Relaxed structures from a DFT study of N(CH3)2 adsorbed on Mo(110) precovered with 10.7 O per nm²

They can include metastable forms and reference structures, such as a clean host or a free molecule. Learned potentials proposed many of the starting structures, and made any amorphous part.

A slab (C2H6Mo64NO12), relaxed in rev-vdW-DF2 with the first 32 atoms held:
85
Lattice="10.9074 0 0 -3.6358 10.2836 0 0 0 22.5" pbc="T T F"
Mo 0 0 6
Mo 2.727 0 6
Mo 5.454 0 6
Mo 8.181 0 6
Mo -0.909 2.571 6
Mo 1.818 2.571 6
Mo 4.545 2.571 6
Mo 7.272 2.571 6
Mo -1.818 5.142 6
Mo 0.909 5.142 6
Mo 3.636 5.142 6
Mo 6.363 5.142 6
Mo -2.727 7.713 6
Mo 0 7.713 6
Mo 2.727 7.713 6
Mo 5.454 7.713 6
Mo 0.909 1.285 8.226
Mo 3.636 1.285 8.226
Mo 6.363 1.285 8.226
Mo 9.089 1.285 8.226
Mo 0 3.856 8.226
Mo 2.727 3.856 8.226
Mo 5.454 3.856 8.226
Mo 8.181 3.856 8.226
Mo -0.909 6.427 8.226
Mo 1.818 6.427 8.226
Mo 4.545 6.427 8.226
Mo 7.272 6.427 8.226
Mo -1.818 8.998 8.226
Mo 0.909 8.998 8.226
Mo 3.636 8.998 8.226
Mo 6.363 8.998 8.226
Mo 2.718 0.044 10.434
Mo -0.004 7.746 10.432
Mo 7.304 2.491 10.472
Mo -0.869 2.554 10.47
Mo 1.807 2.63 10.466
Mo 4.538 2.566 10.495
Mo -1.779 5.109 10.473
Mo 3.647 5.13 10.474
Mo 6.394 5.069 10.478
Mo 0.912 5.169 10.467
Mo 5.495 7.646 10.459
Mo -2.686 7.687 10.47
Mo 2.728 7.694 10.473
Mo 4.567 10.207 10.459
Mo -3.593 10.267 10.459
Mo 1.811 10.268 10.487
Mo 9.218 0.847 12.676
Mo 6.478 1.175 12.742
Mo 3.646 1.441 12.679
Mo 0.898 1.534 12.674
Mo 8.336 3.457 12.679
Mo 5.568 3.725 12.737
Mo 7.425 6.001 12.72
Mo 4.66 6.303 12.714
Mo 1.852 6.594 12.656
Mo -0.897 6.683 12.677
Mo 6.513 8.575 12.69
Mo 3.767 8.879 12.717
Mo 0.908 9.146 12.672
Mo -1.802 9.265 12.671
Mo 2.672 4.011 12.845
Mo 0.034 4.11 12.765
O 9.995 2.459 13.668
O -1.726 5.1 13.712
O -2.583 7.645 13.664
O -3.521 10.19 13.671
O 7.793 0.204 13.938
O 4.933 0.443 13.879
O 6.899 2.782 13.941
O 4.049 3.001 13.934
O 5.981 5.352 13.935
O 3.193 5.689 13.907
O 5.083 7.92 13.922
O 2.204 8.178 13.873
N 1.261 3.955 14.546
H 1.651 1.833 14.731
H 0.922 6.019 15.018
C 1.352 2.723 15.338
C 1.098 5.053 15.517
H 0.397 2.485 15.835
H 2.165 2.809 16.079
H 1.997 5.165 16.145
H 0.22 4.845 16.153

A slab (C2H6Mo64NO12), relaxed in rev-vdW-DF2 with the first 32 atoms held:
85
Lattice="10.9074 0 0 -3.6358 10.2836 0 0 0 22.5" pbc="T T F"
Mo 0 0 6
Mo 2.727 0 6
Mo 5.454 0 6
Mo 8.181 0 6
Mo -0.909 2.571 6
Mo 1.818 2.571 6
Mo 4.545 2.571 6
Mo 7.272 2.571 6
Mo -1.818 5.142 6
Mo 0.909 5.142 6
Mo 3.636 5.142 6
Mo 6.363 5.142 6
Mo -2.727 7.713 6
Mo 0 7.713 6
Mo 2.727 7.713 6
Mo 5.454 7.713 6
Mo 0.909 1.285 8.226
Mo 3.636 1.285 8.226
Mo 6.363 1.285 8.226
Mo 9.089 1.285 8.226
Mo 0 3.856 8.226
Mo 2.727 3.856 8.226
Mo 5.454 3.856 8.226
Mo 8.181 3.856 8.226
Mo -0.909 6.427 8.226
Mo 1.818 6.427 8.226
Mo 4.545 6.427 8.226
Mo 7.272 6.427 8.226
Mo -1.818 8.998 8.226
Mo 0.909 8.998 8.226
Mo 3.636 8.998 8.226
Mo 6.363 8.998 8.226
Mo -3.612 10.277 10.445
Mo -0.88 10.268 10.413
Mo 7.304 2.541 10.492
Mo -0.89 2.562 10.472
Mo 1.819 2.581 10.467
Mo 4.546 2.565 10.493
Mo -1.769 5.108 10.479
Mo 0.943 5.12 10.456
Mo 3.666 5.137 10.467
Mo 6.393 5.12 10.489
Mo -2.681 7.693 10.491
Mo 0.021 7.706 10.451
Mo 2.739 7.705 10.475
Mo 5.492 7.702 10.478
Mo 1.826 10.275 10.471
Mo 4.555 10.267 10.46
Mo 1.012 1.173 12.529
Mo 1.922 6.464 12.634
Mo 6.402 8.872 12.645
Mo 9.184 1.109 12.726
Mo 6.455 1.217 12.721
Mo 3.688 1.335 12.662
Mo 8.287 3.72 12.737
Mo 5.562 3.809 12.731
Mo -0.735 6.324 12.702
Mo 7.384 6.262 12.732
Mo 4.65 6.373 12.725
Mo 3.7 8.949 12.716
Mo -1.825 8.961 12.672
Mo 0.9 9.032 12.733
Mo 0.103 3.802 12.795
Mo 2.729 3.9 12.797
O -0.494 8 13.85
O 7.739 7.982 13.839
O 7.783 0.291 13.923
O 4.946 0.389 13.885
O 9.689 2.691 13.887
O 4.098 2.921 13.894
O 6.875 2.855 13.912
O 5.951 5.442 13.931
O 8.787 5.359 13.887
O 3.203 5.571 13.9
O 5.038 8.03 13.892
O 2.233 8.055 13.874
N 1.345 3.568 14.5
H 1.597 1.405 14.574
H 1.045 5.614 15.097
C 1.417 2.302 15.23
C 1.133 4.612 15.533
H 0.489 2.118 15.796
H 2.288 2.291 15.908
H 0.206 4.393 16.089
H 1.988 4.626 16.231

A slab (C2H6Mo64NO12), relaxed in rev-vdW-DF2 with the first 32 atoms held:
85
Lattice="10.9074 0 0 -3.6358 10.2836 0 0 0 22.5" pbc="T T F"
Mo 0 0 6
Mo 2.727 0 6
Mo 5.454 0 6
Mo 8.181 0 6
Mo -0.909 2.571 6
Mo 1.818 2.571 6
Mo 4.545 2.571 6
Mo 7.272 2.571 6
Mo -1.818 5.142 6
Mo 0.909 5.142 6
Mo 3.636 5.142 6
Mo 6.363 5.142 6
Mo -2.727 7.713 6
Mo 0 7.713 6
Mo 2.727 7.713 6
Mo 5.454 7.713 6
Mo 0.909 1.285 8.226
Mo 3.636 1.285 8.226
Mo 6.363 1.285 8.226
Mo 9.089 1.285 8.226
Mo 0 3.856 8.226
Mo 2.727 3.856 8.226
Mo 5.454 3.856 8.226
Mo 8.181 3.856 8.226
Mo -0.909 6.427 8.226
Mo 1.818 6.427 8.226
Mo 4.545 6.427 8.226
Mo 7.272 6.427 8.226
Mo -1.818 8.998 8.226
Mo 0.909 8.998 8.226
Mo 3.636 8.998 8.226
Mo 6.363 8.998 8.226
Mo 2.71 0.052 10.448
Mo 7.291 2.5 10.468
Mo -0.877 2.56 10.481
Mo 1.818 2.625 10.482
Mo 4.526 2.577 10.473
Mo -1.789 5.127 10.474
Mo 3.64 5.131 10.479
Mo 6.384 5.077 10.472
Mo 0.912 5.173 10.47
Mo 5.492 7.643 10.459
Mo -2.711 7.696 10.456
Mo 2.741 7.683 10.466
Mo -0.011 7.772 10.46
Mo 4.574 10.202 10.451
Mo -3.597 10.261 10.471
Mo 1.806 10.277 10.473
Mo 0.815 1.571 12.649
Mo 0.909 9.097 12.599
Mo 9.228 0.849 12.683
Mo 6.484 1.207 12.661
Mo 8.33 3.479 12.679
Mo 5.533 3.731 12.72
Mo 7.385 6.014 12.716
Mo 4.654 6.325 12.714
Mo 1.841 6.574 12.658
Mo -0.945 6.675 12.669
Mo 6.503 8.609 12.673
Mo 3.712 8.913 12.717
Mo -1.799 9.259 12.694
Mo 3.65 1.415 12.757
Mo 2.67 3.986 12.841
Mo 0.019 4.128 12.774
O 9.961 2.493 13.682
O -1.735 5.099 13.723
O -2.614 7.639 13.676
O -3.607 10.241 13.7
O 7.735 0.247 13.911
O 6.864 2.769 13.902
O 5.957 5.352 13.937
O 3.179 5.674 13.893
O 5.04 7.945 13.919
O 2.163 8.182 13.876
O -0.368 10.098 13.901
O 4.065 2.96 13.957
N 1.257 3.944 14.546
H 1.589 1.812 14.728
H 0.951 6.013 15.029
C 1.329 2.709 15.336
C 1.106 5.04 15.521
H 0.377 2.495 15.848
H 2.152 2.777 16.068
H 0.221 4.844 16.15
H 2.003 5.13 16.156

A slab (C2H6Mo64NO12), relaxed in rev-vdW-DF2 with the first 32 atoms held:
85
Lattice="10.9074 0 0 -3.6358 10.2836 0 0 0 22.5" pbc="T T F"
Mo 0 0 6
Mo 2.727 0 6
Mo 5.454 0 6
Mo 8.181 0 6
Mo -0.909 2.571 6
Mo 1.818 2.571 6
Mo 4.545 2.571 6
Mo 7.272 2.571 6
Mo -1.818 5.142 6
Mo 0.909 5.142 6
Mo 3.636 5.142 6
Mo 6.363 5.142 6
Mo -2.727 7.713 6
Mo 0 7.713 6
Mo 2.727 7.713 6
Mo 5.454 7.713 6
Mo 0.909 1.285 8.226
Mo 3.636 1.285 8.226
Mo 6.363 1.285 8.226
Mo 9.089 1.285 8.226
Mo 0 3.856 8.226
Mo 2.727 3.856 8.226
Mo 5.454 3.856 8.226
Mo 8.181 3.856 8.226
Mo -0.909 6.427 8.226
Mo 1.818 6.427 8.226
Mo 4.545 6.427 8.226
Mo 7.272 6.427 8.226
Mo -1.818 8.998 8.226
Mo 0.909 8.998 8.226
Mo 3.636 8.998 8.226
Mo 6.363 8.998 8.226
Mo 0.912 5.116 10.433
Mo 9.083 5.093 10.449
Mo 0.031 7.67 10.428
Mo 2.719 7.709 10.443
Mo 5.485 0.003 10.473
Mo 8.203 0 10.455
Mo -0.901 2.555 10.46
Mo 1.836 2.576 10.494
Mo 4.56 2.571 10.478
Mo 7.267 2.575 10.477
Mo 6.369 5.123 10.47
Mo 3.637 5.152 10.495
Mo -2.69 7.674 10.476
Mo 5.455 7.705 10.487
Mo -0.848 10.245 10.477
Mo -3.589 10.263 10.486
Mo 1.01 1.123 12.628
Mo -0.913 6.143 12.616
Mo 1.711 6.427 12.631
Mo 4.523 6.452 12.624
Mo 6.489 1.312 12.718
Mo 9.203 1.295 12.724
Mo 2.671 3.836 12.689
Mo 8.225 3.779 12.736
Mo 7.268 6.414 12.746
Mo -1.557 8.787 12.695
Mo 6.513 8.989 12.661
Mo 1.153 9.122 12.666
Mo 3.878 9.101 12.749
Mo 3.692 1.297 12.762
Mo 0.069 3.769 12.795
Mo 5.431 3.885 12.758
O 3.123 7.501 13.734
O 0.071 7.669 13.656
O 2.333 0.2 13.834
O 10.525 0.299 13.869
O 5.067 0.359 13.92
O 7.823 0.353 13.942
O 4.003 2.938 13.904
O 6.77 2.954 13.93
O 8.614 5.448 13.918
O 5.779 5.584 13.898
O 7.79 8.052 13.864
O 9.589 2.871 13.97
N 1.378 3.889 14.503
H 1.407 6.048 14.798
H 1.36 1.787 14.98
C 1.381 5.094 15.351
C 1.423 2.767 15.462
H 2.363 2.796 16.038
H 0.467 5.141 15.97
H 2.266 5.088 16.011
H 0.565 2.844 16.152

A slab (Mo64O12), relaxed in rev-vdW-DF2 with the first 32 atoms held:
76
Lattice="10.9074 0 0 -3.6358 10.2836 0 0 0 22.5" pbc="T T F"
Mo 0 0 6
Mo 2.727 0 6
Mo 5.454 0 6
Mo 8.181 0 6
Mo -0.909 2.571 6
Mo 1.818 2.571 6
Mo 4.545 2.571 6
Mo 7.272 2.571 6
Mo -1.818 5.142 6
Mo 0.909 5.142 6
Mo 3.636 5.142 6
Mo 6.363 5.142 6
Mo -2.727 7.713 6
Mo 0 7.713 6
Mo 2.727 7.713 6
Mo 5.454 7.713 6
Mo 0.909 1.285 8.226
Mo 3.636 1.285 8.226
Mo 6.363 1.285 8.226
Mo 9.089 1.285 8.226
Mo 0 3.856 8.226
Mo 2.727 3.856 8.226
Mo 5.454 3.856 8.226
Mo 8.181 3.856 8.226
Mo -0.909 6.427 8.226
Mo 1.818 6.427 8.226
Mo 4.545 6.427 8.226
Mo 7.272 6.427 8.226
Mo -1.818 8.998 8.226
Mo 0.909 8.998 8.226
Mo 3.636 8.998 8.226
Mo 6.363 8.998 8.226
Mo 1.824 2.555 10.435
Mo 0.924 5.145 10.425
Mo -0.88 10.267 10.421
Mo 0.016 0.005 10.459
Mo 4.555 2.548 10.487
Mo 7.308 2.541 10.488
Mo -0.888 2.569 10.473
Mo -1.776 5.13 10.472
Mo 3.653 5.12 10.487
Mo 6.402 5.112 10.496
Mo -2.689 7.699 10.496
Mo 0.012 7.713 10.46
Mo 2.731 7.706 10.483
Mo 5.478 7.69 10.487
Mo 1.822 10.272 10.47
Mo 4.549 10.277 10.468
Mo 0.997 1.208 12.574
Mo 0.149 3.81 12.634
Mo 6.374 8.882 12.639
Mo 6.445 1.226 12.711
Mo 3.635 1.351 12.674
Mo 8.28 3.75 12.746
Mo 5.587 3.813 12.735
Mo 2.765 3.936 12.662
Mo -0.746 6.335 12.716
Mo 7.378 6.263 12.746
Mo 4.65 6.384 12.742
Mo 1.884 6.453 12.652
Mo 3.664 8.927 12.723
Mo -1.846 8.978 12.68
Mo 0.875 9.041 12.748
Mo 9.164 1.075 12.792
O -0.434 2.246 13.784
O 4.06 2.978 13.848
O 7.703 7.982 13.834
O 7.763 0.286 13.931
O 4.924 0.415 13.876
O 6.91 2.858 13.918
O 8.801 5.328 13.896
O 5.944 5.446 13.946
O 3.157 5.517 13.88
O -0.513 8.013 13.855
O 2.212 8.045 13.884
O 5.015 8.037 13.903
